Relaxed structures from a DFT study of S on Si's site at the quadruple Shockley stacking fault (4,4) on (0001) in SiC (P63mc); 4H polytype

They can include metastable forms, forms that only their symmetry keeps from distorting, and reference structures, such as a clean host or a free molecule. Many lattices were held, and may come from another functional. Learned potentials proposed many of the starting structures, and made any amorphous part.

A periodic cell with the fault and a point defect at one site (144 C, 1 S and 143 Si atoms), relaxed in r2SCAN:
288
Lattice="9.2277 -5.3276 0 0 10.6552 0 0 0 30.1986" pbc="T T T"
Si 4.617 -2.665 0.007
Si 7.693 -2.665 0.006
Si 0.003 -0.001 0.006
Si 3.079 -0.001 0.007
Si 6.155 -0.001 0.006
Si 1.541 2.662 0.006
Si 4.617 2.662 0.007
Si 7.693 2.662 0.007
Si 0.003 5.326 0.007
Si 3.079 5.326 0.007
Si 6.155 5.326 0.007
Si 1.541 7.99 0.007
C 4.619 -2.667 1.899
C 7.694 -2.667 1.898
C 0.005 -0.003 1.899
C 3.081 -0.003 1.899
C 6.157 -0.003 1.899
C 1.543 2.661 1.899
C 4.619 2.661 1.899
C 7.695 2.661 1.899
C 0.005 5.325 1.899
C 3.081 5.324 1.899
C 6.157 5.324 1.899
C 1.543 7.989 1.899
Si 6.157 -3.556 2.523
Si 1.543 -0.891 2.524
Si 4.619 -0.891 2.524
Si 7.696 -0.891 2.523
Si 0.005 1.773 2.524
Si 3.081 1.773 2.524
Si 6.157 1.773 2.524
Si 1.543 4.437 2.525
Si 4.619 4.436 2.525
Si 7.695 4.436 2.525
Si 0.006 7.1 2.525
Si 3.081 7.1 2.524
C 1.545 -0.893 4.41
C 4.621 -0.893 4.409
C 7.698 -0.892 4.409
C 0.007 1.771 4.41
C 3.083 1.771 4.41
C 6.159 1.772 4.41
C 1.545 4.435 4.411
C 4.621 4.434 4.412
C 7.697 4.435 4.411
C 0.008 7.099 4.412
C 3.082 7.098 4.41
C 6.159 7.098 4.408
Si 7.697 -4.445 5.042
Si 3.084 -1.781 5.042
Si 6.161 -1.782 5.039
Si 1.546 0.883 5.042
Si 4.622 0.883 5.042
Si 7.697 0.884 5.043
Si 0.008 3.547 5.042
Si 3.083 3.546 5.045
Si 6.16 3.547 5.045
Si 1.545 6.21 5.045
Si 4.621 6.211 5.043
Si 0.008 8.875 5.045
C 7.701 -4.446 6.936
C 6.166 -1.785 6.926
C 1.549 0.881 6.935
C 4.626 0.881 6.932
C 7.7 0.882 6.935
C 0.01 3.545 6.936
C 3.086 3.543 6.938
C 6.164 3.547 6.94
C 1.547 6.207 6.94
C 4.623 6.209 6.935
C 0.012 8.874 6.938
C 3.087 8.871 6.932
Si 6.161 -3.558 7.558
Si 1.554 -0.895 7.562
Si 4.63 -0.898 7.556
Si 7.699 -0.894 7.558
Si 0.011 1.769 7.557
Si 3.089 1.764 7.562
Si 6.162 1.769 7.563
Si 1.547 4.43 7.564
Si 4.624 4.434 7.562
Si 7.703 4.436 7.564
Si 0.009 7.097 7.563
Si 3.086 7.097 7.562
C 1.558 -0.894 9.447
C 4.634 -0.901 9.426
C 7.702 -0.893 9.443
C 3.09 1.761 9.447
C 6.163 1.772 9.449
C 4.624 4.432 9.449
C 0.01 7.097 9.449
C 3.085 7.095 9.449
C 6.162 7.095 9.443
C 0.01 1.769 9.451
C 1.545 4.426 9.461
C 7.705 4.439 9.461
Si 4.625 -2.667 10.075
Si 7.69 -2.665 10.072
Si 0.032 -0.006 10.052
Si 3.103 -0.017 10.106
Si 6.159 -0.009 10.075
Si 1.559 2.638 10.052
Si 4.622 2.654 10.077
Si 7.701 2.659 10.076
Si 0.004 5.323 10.079
Si 3.085 5.319 10.076
Si 6.158 5.325 10.079
Si 1.549 7.988 10.076
C 3.168 -0.054 11.924
C 7.674 -2.655 11.955
C 6.177 0.008 11.962
C 1.511 2.698 11.967
C 4.623 2.653 11.962
C 7.701 2.68 11.963
C 0 5.339 11.965
C 3.067 5.308 11.963
C 6.141 5.321 11.965
C 9.184 5.333 11.967
C 1.551 7.988 11.962
C 4.619 7.965 11.962
Si 7.648 -4.413 12.606
Si 3.093 -1.75 12.565
Si 6.138 -1.769 12.579
Si 9.183 -1.754 12.606
Si 4.599 0.859 12.565
Si 7.693 0.897 12.587
Si 3.107 3.539 12.593
Si 6.153 3.55 12.588
Si 1.54 6.214 12.588
Si 4.607 6.206 12.587
Si 0.026 8.857 12.593
S 1.095 1.143 12.767
C 6.144 -1.772 14.473
C 9.212 -1.755 14.487
C 1.503 0.907 14.504
C 4.614 0.888 14.466
C 7.685 0.898 14.475
C 3.068 3.549 14.472
C 6.147 3.553 14.475
C 9.225 3.559 14.472
C 1.533 6.218 14.475
C 4.602 6.213 14.475
C 7.664 6.217 14.487
C 3.075 8.878 14.466
Si 9.176 -3.522 15.119
Si 4.605 -0.884 15.099
Si 7.674 -0.873 15.111
Si 3.098 1.78 15.091
Si 6.145 1.779 15.1
Si 9.223 1.776 15.106
Si 1.527 4.447 15.109
Si 4.61 4.442 15.106
Si 7.677 4.444 15.109
Si 3.069 7.106 15.101
Si 6.13 7.109 15.111
Si 1.545 9.744 15.091
C 9.206 -3.54 17.008
C 1.528 -0.874 16.983
C 4.606 -0.884 16.995
C 7.677 -0.879 17.002
C 3.058 1.776 16.983
C 6.141 1.781 16.996
C 9.22 1.782 16.997
C 1.529 4.444 17
C 4.604 4.443 16.997
C 7.68 4.445 17
C 3.066 7.109 16.996
C 6.138 7.109 17.002
Si 3.069 -1.769 17.617
Si 6.141 -1.77 17.625
Si 9.215 -1.766 17.629
Si 1.521 0.897 17.62
Si 4.604 0.89 17.617
Si 7.679 0.895 17.624
Si 3.065 3.556 17.619
Si 6.142 3.555 17.623
Si 9.218 3.558 17.619
Si 1.53 6.221 17.623
Si 4.602 6.22 17.624
Si 7.674 6.221 17.629
C 3.067 -1.771 19.505
C 6.144 -1.772 19.511
C 9.22 -1.77 19.513
C 1.53 0.892 19.506
C 4.605 0.892 19.505
C 7.683 0.893 19.51
C 3.069 3.553 19.506
C 6.145 3.556 19.51
C 9.223 3.557 19.506
C 1.531 6.219 19.51
C 4.605 6.218 19.51
C 7.68 6.219 19.514
Si 9.22 -5.324 20.136
Si 7.682 -2.66 20.139
Si 3.068 0.004 20.134
Si 6.144 0.005 20.136
Si 9.22 0.005 20.139
Si 1.53 2.668 20.136
Si 4.607 2.667 20.136
Si 7.684 2.668 20.136
Si 3.068 5.33 20.136
Si 6.143 5.331 20.139
Si 1.532 7.995 20.136
Si 4.606 7.995 20.136
C 9.223 -5.325 22.023
C 4.608 -2.661 22.023
C 7.685 -2.661 22.025
C 3.071 0.003 22.022
C 6.147 0.003 22.023
C 9.223 0.003 22.025
C 1.534 2.666 22.023
C 4.609 2.666 22.023
C 7.686 2.667 22.023
C 3.071 5.329 22.023
C 6.147 5.33 22.025
C 1.534 7.994 22.023
Si 4.609 -0.885 22.65
Si 6.148 1.779 22.65
Si 3.071 7.105 22.65
Si 6.147 -3.549 22.651
Si 9.223 -3.549 22.651
Si 1.534 -0.886 22.65
Si 7.685 -0.885 22.651
Si 3.072 1.778 22.65
Si 9.224 1.779 22.651
Si 1.533 4.442 22.651
Si 4.609 4.442 22.651
Si 7.686 4.442 22.651
C 6.149 -3.55 24.537
C 9.226 -3.551 24.537
C 1.536 -0.887 24.537
C 4.612 -0.887 24.536
C 7.687 -0.886 24.537
C 3.074 1.777 24.537
C 6.15 1.777 24.537
C 9.226 1.778 24.537
C 1.536 4.441 24.537
C 4.612 4.441 24.537
C 7.688 4.441 24.537
C 3.074 7.104 24.537
Si 7.688 -4.438 25.169
Si 3.074 -1.775 25.169
Si 6.15 -1.775 25.169
Si 9.226 -1.775 25.169
Si 1.537 0.889 25.169
Si 4.612 0.889 25.169
Si 7.688 0.889 25.169
Si 3.074 3.553 25.169
Si 6.15 3.553 25.169
Si 9.226 3.553 25.169
Si 1.536 6.217 25.169
Si 4.612 6.216 25.169
C 7.69 -4.44 27.061
C 3.077 -1.776 27.061
C 6.152 -1.776 27.061
C 1.539 0.888 27.061
C 4.615 0.888 27.061
C 7.69 0.888 27.061
C 0.001 3.552 27.061
C 3.077 3.552 27.061
C 6.152 3.552 27.061
C 1.539 6.216 27.061
C 4.614 6.215 27.061
C 0.001 8.88 27.061
Si 6.153 -3.552 27.687
Si 1.539 -0.888 27.686
Si 4.615 -0.888 27.686
Si 7.691 -0.888 27.687
Si 0.001 1.776 27.687
Si 3.077 1.776 27.687
Si 6.153 1.776 27.687
Si 1.539 4.44 27.687
Si 4.615 4.439 27.687
Si 7.691 4.44 27.687
Si 0.001 7.104 27.687
Si 3.077 7.103 27.687
C 6.155 -3.553 29.573
C 1.541 -0.889 29.572
C 4.617 -0.889 29.572
C 7.693 -0.889 29.573
C 0.003 1.775 29.572
C 3.079 1.775 29.573
C 6.155 1.775 29.573
C 1.541 4.438 29.572
C 4.617 4.438 29.573
C 7.693 4.438 29.572
C 0.003 7.102 29.573
C 3.079 7.102 29.573

A periodic cell with the fault and a point defect at one site (144 C, 1 S and 143 Si atoms), relaxed in r2SCAN:
288
Lattice="9.2277 -5.3276 0 0 10.6552 0 0 0 30.1986" pbc="T T T"
Si 4.614 -2.664 0.016
Si 7.69 -2.664 0.015
Si 0 0 0.015
Si 3.076 0 0.015
Si 6.152 0 0.018
Si 1.538 2.663 0.015
Si 4.614 2.664 0.016
Si 7.69 2.663 0.015
Si 0 5.327 0.016
Si 3.076 5.327 0.017
Si 6.152 5.327 0.015
Si 1.538 7.991 0.015
C 4.614 -2.664 1.908
C 7.69 -2.664 1.907
C 0.001 -0.001 1.907
C 3.076 0 1.908
C 6.152 -0.001 1.909
C 1.539 2.663 1.908
C 4.615 2.663 1.908
C 7.69 2.663 1.908
C 0 5.327 1.908
C 3.076 5.327 1.909
C 6.152 5.327 1.908
C 1.538 7.991 1.908
Si 6.152 -3.552 2.53
Si 1.538 -0.888 2.529
Si 4.614 -0.888 2.53
Si 7.69 -0.889 2.53
Si 0 1.775 2.529
Si 3.076 1.775 2.53
Si 6.152 1.775 2.53
Si 1.538 4.439 2.53
Si 4.615 4.439 2.53
Si 7.69 4.439 2.529
Si 0.001 7.103 2.529
Si 3.076 7.103 2.53
C 6.152 -3.552 4.416
C 1.538 -0.888 4.416
C 4.614 -0.888 4.416
C 7.69 -0.888 4.416
C 0.001 1.775 4.416
C 3.076 1.775 4.416
C 6.152 1.775 4.416
C 1.538 4.439 4.416
C 4.614 4.439 4.416
C 7.69 4.439 4.416
C 0 7.103 4.416
C 3.076 7.103 4.416
Si 7.69 -4.44 5.045
Si 3.076 -1.776 5.045
Si 6.152 -1.776 5.045
Si 1.538 0.888 5.045
Si 4.614 0.888 5.045
Si 7.69 0.888 5.045
Si 0 3.551 5.045
Si 3.076 3.551 5.045
Si 6.152 3.551 5.045
Si 1.538 6.215 5.045
Si 4.614 6.215 5.045
Si 0 8.879 5.045
C 7.69 -4.44 6.937
C 3.076 -1.777 6.937
C 6.152 -1.777 6.937
C 1.538 0.887 6.937
C 4.614 0.887 6.937
C 7.69 0.887 6.937
C 0 3.551 6.937
C 3.076 3.551 6.937
C 6.152 3.551 6.937
C 1.538 6.215 6.937
C 4.614 6.215 6.937
C 0 8.879 6.937
Si 6.152 -3.552 7.559
Si 1.538 -0.889 7.559
Si 4.614 -0.889 7.559
Si 7.69 -0.888 7.559
Si 0 1.775 7.559
Si 3.076 1.775 7.559
Si 6.152 1.775 7.559
Si 1.538 4.439 7.559
Si 4.614 4.439 7.559
Si 7.69 4.439 7.559
Si 0 7.103 7.559
Si 3.076 7.103 7.559
C 6.153 -3.553 9.446
C 1.539 -0.889 9.446
C 4.615 -0.889 9.446
C 7.691 -0.889 9.446
C 0.001 1.775 9.446
C 3.076 1.775 9.446
C 6.152 1.775 9.446
C 1.538 4.439 9.446
C 4.614 4.439 9.446
C 7.69 4.439 9.446
C 0.001 7.103 9.446
C 3.077 7.103 9.446
Si 4.615 -2.665 10.07
Si 7.69 -2.664 10.071
Si 0.001 -0.001 10.071
Si 3.077 -0.001 10.07
Si 6.152 -0.001 10.07
Si 1.538 2.663 10.07
Si 4.614 2.663 10.07
Si 7.69 2.663 10.071
Si 0.001 5.328 10.07
Si 3.076 5.327 10.07
Si 6.152 5.327 10.071
Si 1.539 7.99 10.071
C 4.616 -2.666 11.958
C 7.691 -2.664 11.958
C 0.001 -0.001 11.958
C 3.077 -0.002 11.958
C 6.153 -0.001 11.957
C 1.538 2.664 11.958
C 4.613 2.662 11.958
C 7.69 2.663 11.958
C 0.001 5.328 11.958
C 3.077 5.327 11.957
C 6.152 5.326 11.958
C 1.539 7.99 11.958
Si 7.69 -4.44 12.581
Si 3.079 -1.778 12.581
Si 6.153 -1.776 12.582
Si 1.539 0.887 12.581
Si 4.615 0.886 12.582
Si 7.689 0.887 12.582
Si 6.15 3.549 12.581
Si 0.001 3.554 12.581
Si 3.076 3.552 12.582
Si 1.54 6.214 12.582
Si 4.614 6.214 12.582
Si 0.001 8.878 12.581
C 7.689 -4.44 14.468
C 3.08 -1.779 14.467
C 6.153 -1.775 14.47
C 1.54 0.888 14.468
C 4.616 0.886 14.47
C 7.688 0.886 14.47
C 6.149 3.548 14.467
C 0.001 3.556 14.467
C 3.076 3.553 14.47
C 1.541 6.214 14.47
C 4.613 6.213 14.47
C 0.001 8.877 14.468
Si 6.147 -3.55 15.095
Si 1.544 -0.892 15.089
Si 4.615 -0.889 15.103
Si 7.69 -0.888 15.103
Si 0.001 1.782 15.089
Si 3.082 1.778 15.095
Si 6.152 1.774 15.103
Si 1.539 4.44 15.103
Si 4.614 4.438 15.103
Si 7.685 4.435 15.089
Si 0.001 7.097 15.095
Si 3.077 7.102 15.103
C 6.147 -3.549 16.983
C 1.55 -0.895 16.978
C 4.616 -0.89 17
C 7.69 -0.887 17
C 0 1.789 16.978
C 3.082 1.778 16.983
C 6.15 1.774 17
C 1.539 4.441 17
C 4.612 4.438 17
C 7.678 4.432 16.978
C 0.001 7.096 16.983
C 3.078 7.102 17
Si 7.693 -4.442 17.57
Si 3.079 -1.779 17.621
Si 6.155 -1.78 17.622
Si 1.535 0.885 17.57
Si 4.61 0.886 17.622
Si 7.691 0.891 17.622
Si 3.073 3.548 17.622
Si 6.149 3.549 17.621
Si 0 3.555 17.621
Si 1.538 6.219 17.622
Si 4.618 6.213 17.622
Si 0.001 8.882 17.57
C 7.673 -4.43 19.469
C 3.076 -1.776 19.516
C 6.161 -1.787 19.513
C 1.556 0.897 19.469
C 4.601 0.885 19.513
C 7.695 0.9 19.513
C 3.067 3.54 19.513
C 0 3.55 19.516
C 6.153 3.551 19.516
C 1.533 6.228 19.513
C 4.628 6.213 19.513
C 0 8.858 19.469
S 0 -0.001 19.598
Si 6.152 -0.001 20.15
Si 3.076 5.327 20.15
Si 4.62 -2.668 20.154
Si 7.702 -2.651 20.176
Si 3.082 -0.018 20.176
Si 1.526 2.677 20.176
Si 4.608 2.66 20.154
Si 7.672 2.667 20.176
Si 0 5.334 20.154
Si 6.147 5.31 20.176
Si 1.556 7.995 20.176
C 4.616 -2.666 22.036
C 7.696 -2.667 22.043
C 3.071 -0.004 22.044
C 6.152 0 22.034
C 1.532 2.66 22.044
C 4.612 2.662 22.036
C 7.689 2.67 22.043
C 0 5.329 22.036
C 3.076 5.327 22.034
C 6.157 5.323 22.043
C 1.539 7.997 22.043
C 0 -0.001 22.149
Si 6.157 -3.556 22.667
Si 1.505 -0.869 22.676
Si 4.611 -0.89 22.669
Si 7.693 -0.89 22.669
Si 0 1.737 22.676
Si 3.071 1.772 22.667
Si 6.152 1.779 22.669
Si 1.535 4.437 22.669
Si 4.617 4.437 22.669
Si 7.723 4.458 22.676
Si 0 7.109 22.666
Si 3.076 7.106 22.669
C 6.154 -3.553 24.551
C 1.552 -0.896 24.572
C 4.616 -0.89 24.552
C 7.691 -0.885 24.552
C 0 1.791 24.572
C 3.074 1.774 24.551
C 6.149 1.775 24.552
C 1.538 4.442 24.552
C 4.612 4.437 24.552
C 7.677 4.431 24.572
C 0 7.105 24.551
C 3.079 7.102 24.552
Si 7.695 -4.443 25.186
Si 3.078 -1.778 25.191
Si 6.154 -1.777 25.183
Si 1.534 0.885 25.186
Si 4.612 0.886 25.183
Si 7.69 0.89 25.182
Si 0 3.554 25.191
Si 3.074 3.551 25.183
Si 6.15 3.55 25.191
Si 1.539 6.218 25.183
Si 4.616 6.214 25.183
Si 0 8.884 25.186
C 7.69 -4.44 27.079
C 3.082 -1.78 27.082
C 6.154 -1.777 27.075
C 1.539 0.888 27.079
C 4.613 0.886 27.075
C 7.689 0.889 27.075
C 6.147 3.548 27.082
C 0 3.558 27.082
C 3.074 3.551 27.075
C 1.539 6.217 27.075
C 4.615 6.213 27.075
C 0 8.878 27.079
Si 6.153 -3.553 27.699
Si 1.54 -0.889 27.699
Si 4.616 -0.89 27.7
Si 7.69 -0.886 27.7
Si 0 1.777 27.699
Si 3.075 1.775 27.699
Si 6.15 1.774 27.7
Si 1.538 4.441 27.7
Si 4.612 4.438 27.7
Si 7.689 4.438 27.699
Si 0 7.104 27.699
Si 3.078 7.102 27.7
C 6.151 -3.552 29.585
C 1.539 -0.889 29.585
C 4.615 -0.888 29.586
C 7.689 -0.888 29.586
C 0 1.776 29.585
C 3.077 1.776 29.585
C 6.152 1.774 29.586
C 1.539 4.44 29.586
C 4.613 4.44 29.586
C 7.69 4.439 29.585
C 0 7.102 29.585
C 3.076 7.102 29.586

A periodic cell with the fault and a point defect at one site (144 C, 1 S and 143 Si atoms), relaxed in r2SCAN:
288
Lattice="9.2277 -5.3276 0 0 10.6552 0 0 0 30.1986" pbc="T T T"
Si 7.688 -2.667 0.006
Si 3.073 -0.003 0.007
Si 6.15 -0.004 0.007
Si 9.225 -0.003 0.007
Si 1.535 2.661 0.007
Si 4.611 2.661 0.007
Si 7.688 2.661 0.007
Si 3.073 5.325 0.007
Si 6.149 5.325 0.007
Si 9.225 5.325 0.007
Si 1.536 7.989 0.007
Si 4.612 7.988 0.007
C 7.689 -2.666 1.899
C 3.075 -0.002 1.899
C 6.151 -0.002 1.899
C 1.537 2.662 1.899
C 4.613 2.662 1.9
C 7.689 2.662 1.899
C -0.001 5.326 1.899
C 3.075 5.326 1.899
C 6.151 5.326 1.899
C 1.537 7.99 1.899
C 4.613 7.989 1.899
C -0.001 10.653 1.899
Si 4.613 -0.89 2.525
Si 7.689 -0.89 2.525
Si 0 1.774 2.524
Si 3.075 1.774 2.525
Si 6.151 1.774 2.524
Si 1.537 4.438 2.525
Si 4.613 4.438 2.525
Si 7.689 4.438 2.525
Si 0 7.102 2.524
Si 3.075 7.102 2.525
Si 6.152 7.102 2.525
Si 1.538 9.766 2.525
C 6.153 -3.553 4.411
C 1.539 -0.889 4.411
C 4.615 -0.889 4.411
C 7.691 -0.889 4.411
C 0.001 1.775 4.411
C 3.077 1.775 4.411
C 6.153 1.775 4.41
C 1.539 4.439 4.411
C 4.615 4.439 4.411
C 7.691 4.439 4.411
C 0.001 7.103 4.411
C 3.077 7.103 4.411
Si 7.691 -4.441 5.043
Si 3.077 -1.777 5.043
Si 6.153 -1.777 5.043
Si 1.539 0.887 5.043
Si 4.615 0.887 5.043
Si 7.691 0.887 5.043
Si 0.002 3.551 5.043
Si 3.077 3.551 5.043
Si 6.153 3.551 5.043
Si 1.539 6.215 5.043
Si 4.615 6.215 5.043
Si 0.001 8.879 5.043
C 7.693 -4.44 6.935
C 3.079 -1.776 6.935
C 6.155 -1.776 6.935
C 1.541 0.888 6.935
C 4.617 0.888 6.935
C 7.693 0.888 6.935
C 0.004 3.552 6.935
C 3.079 3.552 6.935
C 6.155 3.552 6.935
C 1.541 6.216 6.935
C 4.617 6.216 6.935
C 0.003 8.879 6.935
Si 6.156 -3.552 7.561
Si 1.542 -0.888 7.561
Si 4.618 -0.888 7.561
Si 7.694 -0.888 7.561
Si 0.004 1.776 7.561
Si 3.08 1.776 7.561
Si 6.156 1.776 7.561
Si 1.542 4.44 7.561
Si 4.618 4.44 7.561
Si 7.693 4.44 7.561
Si 0.004 7.104 7.561
Si 3.08 7.104 7.561
C 6.157 -3.551 9.448
C 1.543 -0.887 9.448
C 4.62 -0.887 9.447
C 7.696 -0.887 9.448
C 0.005 1.777 9.448
C 3.082 1.777 9.447
C 6.158 1.777 9.448
C 1.544 4.441 9.447
C 4.619 4.441 9.448
C 7.695 4.441 9.448
C 0.006 7.105 9.448
C 3.081 7.105 9.448
Si 4.62 -2.662 10.075
Si 7.696 -2.663 10.076
Si 0.006 0.001 10.075
Si 3.082 0.001 10.075
Si 6.159 0.001 10.075
Si 1.544 2.665 10.075
Si 4.62 2.665 10.075
Si 7.696 2.665 10.076
Si 0.006 5.329 10.075
Si 3.082 5.33 10.075
Si 6.158 5.329 10.076
Si 1.544 7.993 10.076
C 4.622 -2.661 11.963
C 7.698 -2.662 11.963
C 0.008 0.002 11.963
C 3.085 0.002 11.961
C 6.162 0.001 11.963
C 1.546 2.667 11.961
C 4.622 2.666 11.962
C 7.698 2.666 11.964
C 0.009 5.33 11.963
C 3.084 5.332 11.963
C 6.16 5.33 11.964
C 1.546 7.994 11.964
Si 7.699 -4.437 12.59
Si 3.085 -1.772 12.59
Si 6.161 -1.774 12.591
Si 1.548 0.891 12.588
Si 4.624 0.89 12.588
Si 7.7 0.89 12.59
Si 0.01 3.554 12.59
Si 3.084 3.556 12.588
Si 6.16 3.554 12.589
Si 1.546 6.219 12.591
Si 4.623 6.219 12.59
Si 0.009 8.882 12.59
C 7.703 -4.436 14.479
C 3.087 -1.771 14.476
C 6.164 -1.775 14.48
C 1.552 0.894 14.471
C 4.628 0.889 14.471
C 7.702 0.892 14.478
C 0.012 3.555 14.476
C 3.086 3.559 14.471
C 6.162 3.555 14.477
C 1.547 6.221 14.48
C 4.626 6.221 14.478
C 0.012 8.885 14.479
Si 6.165 -3.55 15.111
Si 1.552 -0.878 15.109
Si 4.625 -0.884 15.109
Si 7.702 -0.885 15.109
Si 0.018 1.78 15.109
Si 3.093 1.783 15.103
Si 6.163 1.778 15.107
Si 1.549 4.444 15.109
Si 4.623 4.444 15.107
Si 7.701 4.443 15.105
Si 0.01 7.111 15.111
Si 3.087 7.109 15.109
C 6.17 -3.554 17.015
C 1.554 -0.874 17
C 4.627 -0.886 17.001
C 7.703 -0.884 17.001
C 0.022 1.779 17
C 3.099 1.786 16.979
C 6.166 1.778 16.998
C 1.548 4.446 17.001
C 4.625 4.447 16.998
C 7.7 4.443 17.005
C 0.009 7.116 17.015
C 3.088 7.109 17.001
Si 7.724 -4.437 17.603
Si 3.086 -1.768 17.627
Si 6.165 -1.774 17.626
Si 4.624 0.894 17.627
Si 7.696 0.89 17.631
Si 6.153 3.55 17.624
Si 0.014 3.553 17.627
Si 3.088 3.553 17.626
Si 1.549 6.222 17.626
Si 4.621 6.216 17.631
Si 0.022 8.903 17.602
Si 1.568 0.903 17.66
C 3.087 -1.767 19.512
C 6.165 -1.795 19.513
C 1.632 0.94 19.477
C 4.64 0.878 19.512
C 7.692 0.873 19.516
C 6.137 3.541 19.506
C 9.202 3.515 19.518
C 0.015 3.553 19.512
C 3.083 3.576 19.512
C 1.531 6.232 19.513
C 4.604 6.221 19.516
C 7.648 6.208 19.518
Si 4.618 -2.664 20.14
Si 7.718 -2.645 20.144
Si 3.063 0.026 20.118
Si 6.158 -0.012 20.138
Si 1.556 2.635 20.118
Si 4.602 2.654 20.131
Si 0.004 5.327 20.14
Si 3.071 5.334 20.138
Si 1.571 8.002 20.144
Si 7.647 2.639 20.158
Si 6.111 5.299 20.157
S 8.785 5.069 20.323
C 7.689 -2.672 22.024
C 3.079 -0.001 22.018
C 6.149 -0.011 22.027
C 9.226 -0.005 22.026
C 7.677 2.641 22.039
C 1.54 2.664 22.018
C 4.608 2.658 22.025
C 3.067 5.328 22.027
C 6.127 5.325 22.038
C 1.533 7.992 22.023
C 4.611 7.989 22.026
C 9.196 5.307 22.06
Si 1.565 -0.894 22.64
Si 4.61 -0.892 22.647
Si 0.01 1.799 22.64
Si 3.069 1.77 22.647
Si 1.535 4.435 22.647
Si 7.687 -0.889 22.653
Si 6.138 1.76 22.659
Si 9.22 1.766 22.655
Si 4.595 4.432 22.659
Si 7.64 4.409 22.663
Si 3.075 7.099 22.652
Si 6.141 7.098 22.655
C 9.22 -3.568 24.526
C 4.606 -0.894 24.537
C 7.684 -0.895 24.538
C 3.069 1.77 24.538
C 6.142 1.767 24.544
C 9.223 1.77 24.539
C 1.531 4.433 24.537
C 4.603 4.432 24.544
C 7.671 4.427 24.548
C 3.069 7.099 24.538
C 6.146 7.099 24.539
C 1.522 9.765 24.526
Si 6.144 -1.781 25.17
Si 9.221 -1.784 25.166
Si 1.533 0.883 25.165
Si 4.605 0.88 25.172
Si 7.683 0.882 25.171
Si 3.067 3.544 25.172
Si 6.137 3.541 25.179
Si 9.215 3.545 25.168
Si 1.532 6.208 25.17
Si 4.607 6.209 25.17
Si 7.679 6.205 25.168
Si 3.068 8.874 25.166
C 6.146 -1.78 27.062
C 9.223 -1.784 27.059
C 1.532 0.883 27.059
C 4.608 0.882 27.064
C 7.685 0.883 27.063
C 3.07 3.546 27.064
C 6.144 3.545 27.069
C 9.223 3.547 27.061
C 1.533 6.21 27.062
C 4.609 6.211 27.063
C 7.685 6.211 27.061
C 3.069 8.876 27.059
Si 9.223 -3.558 27.686
Si 4.608 -0.893 27.687
Si 7.685 -0.893 27.686
Si 3.071 1.771 27.688
Si 6.146 1.769 27.69
Si 9.224 1.771 27.687
Si 1.533 4.434 27.687
Si 4.608 4.435 27.69
Si 7.684 4.435 27.687
Si 3.071 7.099 27.686
Si 6.147 7.099 27.687
Si 1.532 9.763 27.686
C 9.225 -3.555 29.572
C 4.611 -0.892 29.573
C 7.688 -0.891 29.572
C 3.073 1.773 29.573
C 6.149 1.772 29.575
C 9.225 1.773 29.573
C 1.535 4.436 29.573
C 4.611 4.437 29.575
C 7.687 4.437 29.573
C 3.073 7.101 29.572
C 6.15 7.1 29.573
C 1.535 9.764 29.572
